Relaxed structures: Pm-3m SrTiO3(100) on F-43m AlSb(100)

5 cells of SrTiO3(100) on 4 of AlSb(100), with [02-1] along [01-1]; the film is strained by −0.1% and −0.1% in the plane and +0.3% along its normal. The learned potential PET-MAD placed the film on the substrate, for up to three pairs of terminations. DFT then relaxed up to 6 Å on each side of the interface, with the rest of the substrate held and the rest of the film rigid, and the same atoms of each slab alone.

The interface (32 Al, 75 O, 32 Sb, 25 Sr and 25 Ti atoms), relaxed in r2SCAN+rVV10:
189
Lattice="0 8.7189 0 -8.7189 0 0 0 0 56" pbc="T T F"
Sb -6.259 0.012 6.919
Sb -2.444 0.012 6.913
Sb -6.804 4.372 6.913
Sb -1.899 4.371 6.919
Al -8.712 0.039 7.651
Al -4.352 4.399 7.651
Al -6.523 2.194 8.499
Al -2.176 2.189 8.499
Al -6.535 6.549 8.499
Al -2.163 6.553 8.499
Sb -8.709 2.143 10.091
Sb -4.35 2.217 10.097
Sb -4.349 6.503 10.091
Sb -8.709 6.577 10.097
Al -4.359 0 11.629
Al 0 0 11.629
Al -4.359 4.359 11.629
Al 0 4.359 11.629
Sb -6.539 0 13.17
Sb -2.18 0 13.17
Sb -6.539 4.359 13.17
Sb -2.18 4.359 13.17
Al -6.539 2.18 14.712
Al -2.18 2.18 14.712
Al -6.539 6.539 14.712
Al -2.18 6.539 14.712
Sb -4.359 2.18 16.253
Sb 0 2.18 16.253
Sb -4.359 6.539 16.253
Sb 0 6.539 16.253
Al -4.359 0 17.794
Al 0 0 17.794
Al -4.359 4.359 17.794
Al 0 4.359 17.794
Sb -6.539 0 19.335
Sb -2.18 0 19.335
Sb -6.539 4.359 19.335
Sb -2.18 4.359 19.335
Al -6.539 2.18 20.877
Al -2.18 2.18 20.877
Al -6.539 6.539 20.877
Al -2.18 6.539 20.877
Sb -4.359 2.18 22.418
Sb 0 2.18 22.418
Sb -4.359 6.539 22.418
Sb 0 6.539 22.418
Al -4.359 0 23.959
Al 0 0 23.959
Al -4.359 4.359 23.959
Al 0 4.359 23.959
Sb -2.225 8.665 25.405
Sb -6.488 0.017 25.467
Sb -2.155 4.412 25.539
Sb -6.567 4.406 25.592
Al -2.247 2.114 26.9
Al -6.285 2.152 27.066
Al -2.238 6.625 27.113
Al -6.615 6.664 27.139
Sb -8.674 1.561 28.156
Sb -4.441 6.219 28.592
Sb -0.126 7.433 28.623
Sb -4.136 2.211 28.761
Al -4.109 8.496 29.926
Al -0.228 2.136 30.674
O -1.006 3.762 31.14
O -2.963 7.756 31.178
O -5.459 8.367 31.196
O -1.809 1.412 31.318
O -7.351 2.914 31.301
O -8.199 0.55 31.463
Ti -4.703 6.282 31.506
Ti -1.129 8.157 31.52
Ti -6.32 1.285 31.642
Ti -2.956 3.006 31.572
O -6.392 5.572 31.633
Ti -8.169 4.794 31.653
O -3.638 4.796 31.667
O -0.345 6.424 31.78
O -4.625 2.167 31.866
O -6.458 1.151 33.442
O -2.681 3.002 33.432
O -8.178 4.537 33.44
O -4.589 6.64 33.374
O -1.241 8.274 33.402
Sr -3.733 0.351 33.517
Sr -7.25 7.35 33.523
Sr -5.516 3.864 33.563
Sr -2.052 5.591 33.573
Sr -0.297 2.053 33.7
O -6.386 5.609 35.343
O -8.131 0.349 35.427
O -4.631 2.106 35.35
O -7.238 2.968 35.438
O -3.789 4.722 35.363
O -0.265 6.46 35.357
O -2.885 7.319 35.437
O -5.503 8.218 35.442
Ti -6.37 1.223 35.495
O -2.025 1.229 35.451
Ti -2.889 2.975 35.464
O -1.145 3.859 35.486
Ti -8.134 4.714 35.493
Ti -4.636 6.481 35.461
Ti -1.156 8.2 35.474
Sr -3.763 0.361 37.39
O -6.379 1.232 37.39
Sr -0.275 2.104 37.39
O -2.891 2.976 37.39
Sr -5.507 3.848 37.39
O -8.122 4.72 37.39
Sr -2.019 5.592 37.39
O -4.635 6.464 37.39
Sr -7.25 7.336 37.39
O -1.147 8.208 37.39
O -8.122 0.361 39.346
Ti -6.379 1.232 39.346
O -2.019 1.232 39.346
O -4.635 2.104 39.346
O -7.25 2.976 39.346
Ti -2.891 2.976 39.346
O -1.147 3.848 39.346
Ti -8.122 4.72 39.346
O -3.763 4.72 39.346
O -6.379 5.592 39.346
Ti -4.635 6.464 39.346
O -0.275 6.464 39.346
O -2.891 7.336 39.346
O -5.507 8.208 39.346
Ti -1.147 8.208 39.346
Sr -3.763 0.361 41.302
O -6.379 1.232 41.302
Sr -0.275 2.104 41.302
O -2.891 2.976 41.302
Sr -5.507 3.848 41.302
O -8.122 4.72 41.302
Sr -2.019 5.592 41.302
O -4.635 6.464 41.302
Sr -7.25 7.336 41.302
O -1.147 8.208 41.302
O -8.122 0.361 43.259
Ti -6.379 1.232 43.259
O -2.019 1.232 43.259
O -4.635 2.104 43.259
O -7.25 2.976 43.259
Ti -2.891 2.976 43.259
O -1.147 3.848 43.259
Ti -8.122 4.72 43.259
O -3.763 4.72 43.259
O -6.379 5.592 43.259
Ti -4.635 6.464 43.259
O -0.275 6.464 43.259
O -2.891 7.336 43.259
O -5.507 8.208 43.259
Ti -1.147 8.208 43.259
Sr -3.756 0.363 45.153
O -6.381 1.23 45.195
Sr -0.268 2.107 45.153
O -2.894 2.974 45.195
Sr -5.5 3.851 45.153
O -8.125 4.717 45.195
Sr -2.012 5.595 45.153
O -4.638 6.461 45.195
Sr -7.244 7.338 45.153
O -1.15 8.205 45.195
O -8.124 0.358 47.161
Ti -6.368 1.24 47.206
O -2.021 1.23 47.162
O -4.637 2.102 47.161
O -7.252 2.974 47.162
Ti -2.881 2.983 47.206
O -1.149 3.845 47.161
Ti -8.112 4.727 47.206
O -3.764 4.718 47.162
O -6.38 5.589 47.161
Ti -4.624 6.471 47.206
O -0.277 6.461 47.162
O -2.893 7.333 47.161
O -5.508 8.205 47.162
Ti -1.137 8.215 47.206
Sr -3.751 0.368 48.899
Sr -0.264 2.112 48.899
Sr -5.495 3.856 48.899
Sr -2.008 5.599 48.899
Sr -7.239 7.343 48.899
O -6.384 1.227 49.109
O -2.896 2.971 49.109
O -8.127 4.715 49.109
O -4.64 6.458 49.109
O -1.152 8.202 49.109

The strained slab of Pm-3m SrTiO3(100) alone (75 O, 25 Sr and 25 Ti atoms), relaxed in r2SCAN+rVV10:
125
Lattice="0 8.7189 0 -8.7189 0 0 0 0 30.72" pbc="T T F"
O -8.07 0.349 6.594
O -1.97 1.213 6.593
O -4.583 2.093 6.594
O -7.201 2.957 6.594
O -1.095 3.837 6.594
O -3.714 4.7 6.594
O -6.327 5.58 6.594
O -0.226 6.444 6.594
O -2.839 7.324 6.594
O -5.457 8.188 6.593
Ti -6.454 1.259 6.675
Ti -2.966 3.003 6.675
Ti -8.198 4.747 6.675
Ti -4.71 6.491 6.675
Ti -1.223 8.235 6.675
Sr -3.796 0.374 8.408
Sr -0.309 2.118 8.408
Sr -5.54 3.861 8.408
Sr -2.053 5.605 8.408
Sr -7.284 7.349 8.408
O -6.361 1.227 8.517
O -2.873 2.971 8.517
O -8.105 4.715 8.517
O -4.617 6.46 8.517
O -1.13 8.203 8.517
O -8.107 0.354 10.475
O -2.003 1.229 10.475
Ti -6.421 1.25 10.487
O -4.619 2.098 10.475
O -7.234 2.973 10.475
Ti -2.933 2.994 10.487
O -1.132 3.841 10.475
Ti -8.164 4.738 10.487
O -3.747 4.717 10.475
O -6.363 5.585 10.475
Ti -4.677 6.482 10.487
O -0.259 6.461 10.475
O -2.876 7.329 10.475
O -5.491 8.204 10.475
Ti -1.189 8.226 10.487
Sr -3.767 0.364 12.415
O -6.383 1.236 12.415
Sr -0.279 2.107 12.415
O -2.895 2.979 12.415
Sr -5.511 3.851 12.415
O -8.126 4.723 12.415
Sr -2.023 5.595 12.415
O -4.639 6.467 12.415
Sr -7.254 7.339 12.415
O -1.151 8.211 12.415
O -8.126 0.364 14.371
Ti -6.383 1.236 14.371
O -2.023 1.236 14.371
O -4.639 2.107 14.371
O -7.254 2.979 14.371
Ti -2.895 2.979 14.371
O -1.151 3.851 14.371
Ti -8.126 4.723 14.371
O -3.767 4.723 14.371
O -6.383 5.595 14.371
Ti -4.639 6.467 14.371
O -0.279 6.467 14.371
O -2.895 7.339 14.371
O -5.511 8.211 14.371
Ti -1.151 8.211 14.371
Sr -3.767 0.364 16.327
O -6.383 1.236 16.327
Sr -0.279 2.107 16.327
O -2.895 2.979 16.327
Sr -5.511 3.851 16.327
O -8.126 4.723 16.327
Sr -2.023 5.595 16.327
O -4.639 6.467 16.327
Sr -7.254 7.339 16.327
O -1.151 8.211 16.327
O -8.126 0.364 18.283
Ti -6.383 1.236 18.283
O -2.023 1.236 18.283
O -4.639 2.107 18.283
O -7.254 2.979 18.283
Ti -2.895 2.979 18.283
O -1.151 3.851 18.283
Ti -8.126 4.723 18.283
O -3.767 4.723 18.283
O -6.383 5.595 18.283
Ti -4.639 6.467 18.283
O -0.279 6.467 18.283
O -2.895 7.339 18.283
O -5.511 8.211 18.283
Ti -1.151 8.211 18.283
Sr -3.76 0.366 20.178
O -6.385 1.233 20.219
Sr -0.272 2.11 20.178
O -2.898 2.977 20.219
Sr -5.504 3.854 20.178
O -8.129 4.72 20.219
Sr -2.016 5.598 20.178
O -4.641 6.464 20.219
Sr -7.248 7.341 20.178
O -1.154 8.208 20.219
O -8.128 0.361 22.185
Ti -6.372 1.243 22.231
O -2.025 1.233 22.186
O -4.641 2.105 22.185
O -7.256 2.977 22.186
Ti -2.885 2.986 22.231
O -1.153 3.848 22.185
Ti -8.116 4.73 22.231
O -3.768 4.721 22.186
O -6.384 5.592 22.185
Ti -4.628 6.474 22.231
O -0.281 6.465 22.186
O -2.897 7.336 22.185
O -5.512 8.208 22.186
Ti -1.141 8.218 22.231
Sr -3.755 0.371 23.923
Sr -0.268 2.115 23.923
Sr -5.499 3.859 23.923
Sr -2.012 5.602 23.923
Sr -7.243 7.346 23.923
O -6.388 1.23 24.133
O -2.9 2.974 24.133
O -8.131 4.718 24.133
O -4.644 6.461 24.133
O -1.156 8.205 24.133

The interface (32 Al, 75 O, 32 Sb, 25 Sr and 25 Ti atoms), relaxed in r2SCAN+rVV10:
189
Lattice="0 8.7189 0 -8.7189 0 0 0 0 56" pbc="T T F"
Sb -6.259 0.012 6.881
Sb -2.444 0.012 6.875
Sb -6.804 4.372 6.875
Sb -1.899 4.371 6.881
Al -8.712 0.039 7.614
Al -4.352 4.399 7.614
Al -6.523 2.194 8.461
Al -2.176 2.189 8.461
Al -6.535 6.549 8.461
Al -2.163 6.553 8.461
Sb -8.709 2.143 10.053
Sb -4.35 2.217 10.059
Sb -4.349 6.503 10.053
Sb -8.709 6.577 10.059
Al -4.359 0 11.591
Al 0 0 11.591
Al -4.359 4.359 11.591
Al 0 4.359 11.591
Sb -6.539 0 13.132
Sb -2.18 0 13.132
Sb -6.539 4.359 13.132
Sb -2.18 4.359 13.132
Al -6.539 2.18 14.674
Al -2.18 2.18 14.674
Al -6.539 6.539 14.674
Al -2.18 6.539 14.674
Sb -4.359 2.18 16.215
Sb 0 2.18 16.215
Sb -4.359 6.539 16.215
Sb 0 6.539 16.215
Al -4.359 0 17.756
Al 0 0 17.756
Al -4.359 4.359 17.756
Al 0 4.359 17.756
Sb -6.539 0 19.298
Sb -2.18 0 19.298
Sb -6.539 4.359 19.298
Sb -2.18 4.359 19.298
Al -6.539 2.18 20.839
Al -2.18 2.18 20.839
Al -6.539 6.539 20.839
Al -2.18 6.539 20.839
Sb -4.359 2.18 22.38
Sb 0 2.18 22.38
Sb -4.359 6.539 22.38
Sb 0 6.539 22.38
Al -4.359 0 23.922
Al 0 0 23.922
Al -4.359 4.359 23.922
Al 0 4.359 23.922
Sb -6.54 4.384 25.402
Sb -6.537 8.681 25.402
Sb -2.178 4.407 25.521
Sb -2.179 8.685 25.529
Al -6.569 2.17 26.857
Al -2.19 2.193 27.022
Al -6.515 6.534 26.977
Al -2.148 6.541 27.194
Sb -8.648 1.821 28.495
Sb -4.483 2.549 28.481
Sb -8.533 6.512 28.717
Sb -4.476 6.544 28.706
Al -5.313 0.267 29.494
Al -7.662 4.056 29.487
O -5.657 0.324 31.226
O -7.321 3.997 31.223
O -2.135 2.156 31.638
Sr -6.49 6.518 31.642
Sr -8.278 1.226 31.685
Sr -4.696 3.094 31.689
Sr -1.31 4.805 31.668
O -3.686 5.579 31.692
O -0.564 7.458 31.695
Sr -2.939 8.229 31.673
O -6.487 2.159 33.336
Ti -2.127 2.16 33.45
O -3.906 1.268 33.464
O -0.349 3.047 33.458
O -5.639 4.773 33.462
O -8.221 5.617 33.458
Ti -3.855 5.653 33.489
O -4.753 7.419 33.454
Ti -0.398 7.386 33.491
O -7.334 8.263 33.465
Ti -5.615 0.416 33.562
O -1.253 0.432 33.639
Ti -7.358 3.903 33.562
O -3 3.886 33.64
O -2.128 6.519 33.69
O -5.639 0.447 35.43
O -7.335 3.87 35.429
Sr -8.294 1.261 35.514
O -2.127 2.159 35.528
Sr -4.678 3.058 35.514
Sr -1.298 4.778 35.51
O -3.942 5.654 35.528
Sr -6.486 6.519 35.506
O -0.313 7.383 35.529
Sr -2.957 8.26 35.51
Ti -5.615 0.415 37.438
O -1.255 0.415 37.438
O -3.871 1.287 37.438
O -6.487 2.159 37.438
Ti -2.127 2.159 37.438
O -0.383 3.031 37.438
Ti -7.359 3.903 37.438
O -2.999 3.903 37.438
O -5.615 4.775 37.438
O -8.23 5.647 37.438
Ti -3.871 5.647 37.438
O -2.127 6.518 37.438
O -4.743 7.39 37.438
Ti -0.383 7.39 37.438
O -7.359 8.262 37.438
O -5.615 0.415 39.395
Sr -8.23 1.287 39.395
O -2.127 2.159 39.395
Sr -4.743 3.031 39.395
O -7.359 3.903 39.395
Sr -1.255 4.775 39.395
O -3.871 5.647 39.395
Sr -6.487 6.518 39.395
O -0.383 7.39 39.395
Sr -2.999 8.262 39.395
Ti -5.615 0.415 41.351
O -1.255 0.415 41.351
O -3.871 1.287 41.351
O -6.487 2.159 41.351
Ti -2.127 2.159 41.351
O -0.383 3.031 41.351
Ti -7.359 3.903 41.351
O -2.999 3.903 41.351
O -5.615 4.775 41.351
O -8.23 5.647 41.351
Ti -3.871 5.647 41.351
O -2.127 6.518 41.351
O -4.743 7.39 41.351
Ti -0.383 7.39 41.351
O -7.359 8.262 41.351
O -5.615 0.415 43.307
Sr -8.23 1.287 43.307
O -2.127 2.159 43.307
Sr -4.743 3.031 43.307
O -7.359 3.903 43.307
Sr -1.255 4.775 43.307
O -3.871 5.647 43.307
Sr -6.487 6.518 43.307
O -0.383 7.39 43.307
Sr -2.999 8.262 43.307
Ti -5.651 0.428 45.229
O -1.235 0.409 45.246
O -3.851 1.276 45.246
O -6.466 2.153 45.246
Ti -2.163 2.172 45.229
O -0.363 3.02 45.246
Ti -7.395 3.915 45.229
O -2.978 3.897 45.246
O -5.595 4.764 45.246
O -8.21 5.641 45.246
Ti -3.907 5.659 45.229
O -2.107 6.508 45.246
O -4.722 7.385 45.246
Ti -0.42 7.403 45.229
O -7.339 8.252 45.246
O -5.596 0.407 47.197
O -2.108 2.151 47.197
O -7.339 3.895 47.197
O -3.852 5.639 47.197
O -0.364 7.382 47.197
Sr -8.267 1.299 47.297
Sr -4.779 3.043 47.297
Sr -1.292 4.787 47.297
Sr -6.523 6.53 47.297
Sr -3.035 8.274 47.297
Ti -5.69 0.442 49.039
Ti -2.202 2.185 49.039
Ti -7.433 3.929 49.039
Ti -3.946 5.673 49.039
Ti -0.458 7.417 49.039
O -1.204 0.391 49.132
O -3.816 1.272 49.132
O -6.436 2.135 49.132
O -0.328 3.016 49.132
O -2.948 3.879 49.132
O -5.559 4.76 49.132
O -8.18 5.623 49.132
O -2.072 6.503 49.132
O -4.692 7.366 49.132
O -7.303 8.247 49.132

The strained slab of Pm-3m SrTiO3(100) alone (75 O, 25 Sr and 25 Ti atoms), relaxed in r2SCAN+rVV10:
125
Lattice="0 8.7189 0 -8.7189 0 0 0 0 30.72" pbc="T T F"
O -5.608 0.414 6.585
O -2.121 2.158 6.585
O -7.352 3.902 6.585
O -3.865 5.646 6.585
O -0.377 7.389 6.585
Sr -8.224 1.289 6.796
Sr -4.737 3.033 6.796
Sr -1.249 4.777 6.796
Sr -6.48 6.521 6.796
Sr -2.993 8.264 6.796
Ti -5.609 0.417 8.491
O -1.249 0.415 8.535
O -3.865 1.287 8.535
O -6.481 2.159 8.535
Ti -2.122 2.161 8.491
O -0.377 3.031 8.535
Ti -7.353 3.905 8.491
O -2.993 3.902 8.535
O -5.608 4.774 8.535
O -8.224 5.646 8.535
Ti -3.865 5.648 8.491
O -2.121 6.518 8.535
O -4.737 7.39 8.535
Ti -0.378 7.392 8.491
O -7.352 8.262 8.535
O -5.609 0.415 10.495
Sr -8.223 1.289 10.542
O -2.121 2.159 10.495
Sr -4.735 3.033 10.542
O -7.352 3.903 10.495
Sr -1.247 4.776 10.542
O -3.865 5.647 10.495
Sr -6.479 6.52 10.542
O -0.377 7.39 10.495
Sr -2.991 8.264 10.542
Ti -5.608 0.416 12.438
O -1.249 0.416 12.438
O -3.865 1.288 12.438
O -6.48 2.16 12.438
Ti -2.121 2.16 12.438
O -0.377 3.032 12.438
Ti -7.352 3.903 12.438
O -2.993 3.903 12.438
O -5.608 4.775 12.438
O -8.224 5.647 12.438
Ti -3.865 5.647 12.438
O -2.121 6.519 12.438
O -4.736 7.391 12.438
Ti -0.377 7.391 12.438
O -7.352 8.263 12.438
O -5.608 0.416 14.394
Sr -8.224 1.288 14.394
O -2.121 2.16 14.394
Sr -4.736 3.032 14.394
O -7.352 3.903 14.394
Sr -1.249 4.775 14.394
O -3.865 5.647 14.394
Sr -6.48 6.519 14.394
O -0.377 7.391 14.394
Sr -2.993 8.263 14.394
Ti -5.608 0.416 16.35
O -1.249 0.416 16.35
O -3.865 1.288 16.35
O -6.48 2.16 16.35
Ti -2.121 2.16 16.35
O -0.377 3.032 16.35
Ti -7.352 3.903 16.35
O -2.993 3.903 16.35
O -5.608 4.775 16.35
O -8.224 5.647 16.35
Ti -3.865 5.647 16.35
O -2.121 6.519 16.35
O -4.736 7.391 16.35
Ti -0.377 7.391 16.35
O -7.352 8.263 16.35
O -5.608 0.416 18.306
Sr -8.224 1.288 18.306
O -2.121 2.16 18.306
Sr -4.736 3.032 18.306
O -7.352 3.903 18.306
Sr -1.249 4.775 18.306
O -3.865 5.647 18.306
Sr -6.48 6.519 18.306
O -0.377 7.391 18.306
Sr -2.993 8.263 18.306
Ti -5.645 0.428 20.228
O -1.228 0.41 20.245
O -3.845 1.277 20.246
O -6.46 2.154 20.245
Ti -2.157 2.172 20.228
O -0.357 3.021 20.246
Ti -7.388 3.916 20.228
O -2.972 3.897 20.245
O -5.588 4.765 20.246
O -8.203 5.641 20.245
Ti -3.901 5.66 20.228
O -2.101 6.508 20.246
O -4.716 7.385 20.245
Ti -0.413 7.403 20.228
O -7.332 8.252 20.246
O -5.589 0.408 22.197
O -2.102 2.152 22.197
O -7.333 3.895 22.197
O -3.845 5.639 22.197
O -0.358 7.383 22.197
Sr -8.26 1.3 22.296
Sr -4.773 3.043 22.296
Sr -1.285 4.787 22.296
Sr -6.516 6.531 22.296
Sr -3.029 8.275 22.296
Ti -5.683 0.442 24.039
Ti -2.196 2.186 24.039
Ti -7.427 3.93 24.039
Ti -3.939 5.674 24.039
Ti -0.452 7.417 24.039
O -1.198 0.392 24.131
O -3.809 1.273 24.131
O -6.429 2.136 24.131
O -0.322 3.017 24.131
O -2.942 3.879 24.131
O -5.553 4.76 24.131
O -8.173 5.623 24.131
O -2.065 6.504 24.131
O -4.686 7.367 24.131
O -7.297 8.248 24.131

The interface (32 Al, 75 O, 32 Sb, 25 Sr and 25 Ti atoms), relaxed in r2SCAN+rVV10:
189
Lattice="0 8.7189 0 -8.7189 0 0 0 0 60.48" pbc="T T F"
Sb -2.275 0.003 7.441
Sb -6.635 4.363 7.441
Al -2.163 1.557 9.449
Al -6.522 5.917 9.449
Al -6.527 2.814 9.455
Al -2.167 7.173 9.455
Sb -4.342 2.196 10.844
Sb -8.702 6.556 10.844
Sb -8.706 2.181 10.85
Sb -4.346 6.54 10.85
Al -8.699 0.006 12.407
Al -4.381 0.01 12.395
Al -4.339 4.366 12.407
Al -0.022 4.369 12.395
Sb -6.539 0 13.935
Sb -2.18 0 13.935
Sb -6.539 4.359 13.935
Sb -2.18 4.359 13.935
Al -6.539 2.18 15.476
Al -2.18 2.18 15.476
Al -6.539 6.539 15.476
Al -2.18 6.539 15.476
Sb -4.359 2.18 17.018
Sb 0 2.18 17.018
Sb -4.359 6.539 17.018
Sb 0 6.539 17.018
Al -4.359 0 18.559
Al 0 0 18.559
Al -4.359 4.359 18.559
Al 0 4.359 18.559
Sb -6.539 0 20.1
Sb -2.18 0 20.1
Sb -6.539 4.359 20.1
Sb -2.18 4.359 20.1
Al -6.539 2.18 21.642
Al -2.18 2.18 21.642
Al -6.539 6.539 21.642
Al -2.18 6.539 21.642
Sb -4.359 2.18 23.183
Sb 0 2.18 23.183
Sb -4.359 6.539 23.183
Sb 0 6.539 23.183
Al -4.359 0 24.724
Al 0 0 24.724
Al -4.359 4.359 24.724
Al 0 4.359 24.724
Sb -6.539 0 26.265
Sb -2.18 0 26.265
Sb -6.539 4.359 26.265
Sb -2.18 4.359 26.265
Al -6.545 2.209 27.822
Al -2.157 2.152 27.844
Al -6.519 6.528 27.753
Al -2.139 6.551 27.8
Sb -8.652 6.635 29.311
Sb -4.354 6.568 29.269
Sb -4.369 2.155 29.393
Sb -8.691 2.167 29.451
Al -3.782 4.403 30.641
Al -0.542 4.468 30.636
Al -7.733 8.711 30.737
Al -5.095 8.672 30.712
Sb -2.167 5.153 32.451
Sb -6.307 7.706 32.845
O -5.964 7.873 34.875
O -2.481 0.861 35.09
O -7.752 2.653 35.099
O -4.374 4.302 35.106
O -0.722 6.125 35.111
Sr -8.684 0.007 35.236
Sr -5.133 1.754 35.201
Sr -1.618 3.419 35.24
Sr -6.9 5.174 35.238
Sr -3.362 6.968 35.208
Ti -4.268 4.344 36.946
O -6.869 0.846 36.952
Ti -2.53 0.858 36.965
O -0.773 1.718 37.047
Ti -7.743 2.601 36.973
O -3.397 2.605 37.03
O -2.525 5.222 36.988
O -5.145 6.124 36.969
Ti -0.778 6.085 36.958
O -7.725 6.987 36.983
O -1.663 7.83 37.04
O -4.288 8.71 36.955
O -6.019 3.477 37.085
O -8.626 4.346 37.059
Ti -6.011 7.835 37.098
O -5.999 7.852 38.945
Sr -8.668 0.006 39.013
O -2.544 0.851 38.987
Sr -5.116 1.782 39.014
O -7.744 2.573 38.996
Sr -1.647 3.478 39.003
O -4.262 4.378 38.992
Sr -6.893 5.178 39.016
O -0.761 6.109 38.991
Sr -3.347 6.944 39.01
O -6.875 0.866 40.923
Ti -2.516 0.866 40.923
O -0.772 1.737 40.923
Ti -7.747 2.609 40.923
O -3.388 2.609 40.923
O -6.004 3.481 40.923
O -8.619 4.353 40.923
Ti -4.26 4.353 40.923
O -2.516 5.225 40.923
O -5.132 6.097 40.923
Ti -0.772 6.097 40.923
O -7.747 6.969 40.923
Ti -6.004 7.841 40.923
O -1.644 7.841 40.923
O -4.26 8.713 40.923
O -2.516 0.866 42.879
Sr -5.132 1.737 42.879
O -7.747 2.609 42.879
Sr -1.644 3.481 42.879
O -4.26 4.353 42.879
Sr -6.875 5.225 42.879
O -0.772 6.097 42.879
Sr -3.388 6.969 42.879
O -6.004 7.841 42.879
Sr -8.619 8.713 42.879
O -6.875 0.866 44.835
Ti -2.516 0.866 44.835
O -0.772 1.737 44.835
Ti -7.747 2.609 44.835
O -3.388 2.609 44.835
O -6.004 3.481 44.835
O -8.619 4.353 44.835
Ti -4.26 4.353 44.835
O -2.516 5.225 44.835
O -5.132 6.097 44.835
Ti -0.772 6.097 44.835
O -7.747 6.969 44.835
Ti -6.004 7.841 44.835
O -1.644 7.841 44.835
O -4.26 8.713 44.835
O -2.516 0.866 46.791
Sr -5.132 1.737 46.791
O -7.747 2.609 46.791
Sr -1.644 3.481 46.791
O -4.26 4.353 46.791
Sr -6.875 5.225 46.791
O -0.772 6.097 46.791
Sr -3.388 6.969 46.791
O -6.004 7.841 46.791
Sr -8.619 8.713 46.791
O -6.855 0.86 48.73
Ti -2.552 0.878 48.713
O -0.752 1.727 48.73
Ti -7.784 2.622 48.713
O -3.367 2.603 48.73
O -5.984 3.47 48.73
O -8.599 4.347 48.73
Ti -4.296 4.366 48.713
O -2.496 5.214 48.73
O -5.111 6.091 48.73
Ti -0.809 6.109 48.713
O -7.728 6.958 48.73
O -1.624 7.835 48.73
Ti -6.04 7.853 48.713
O -4.24 8.702 48.73
O -2.497 0.857 50.681
O -7.728 2.601 50.681
O -4.241 4.345 50.681
O -0.753 6.089 50.681
O -5.984 7.833 50.681
Sr -8.656 0.006 50.781
Sr -5.168 1.749 50.781
Sr -1.68 3.493 50.781
Sr -6.912 5.237 50.781
Sr -3.424 6.981 50.781
Ti -2.591 0.892 52.523
Ti -7.822 2.636 52.523
Ti -4.335 4.379 52.523
Ti -0.847 6.123 52.523
Ti -6.079 7.867 52.523
O -6.825 0.842 52.616
O -0.717 1.722 52.616
O -3.337 2.585 52.616
O -5.948 3.466 52.616
O -8.569 4.329 52.616
O -2.461 5.21 52.616
O -5.081 6.073 52.616
O -7.692 6.954 52.616
O -1.593 7.817 52.616
O -4.204 8.697 52.616
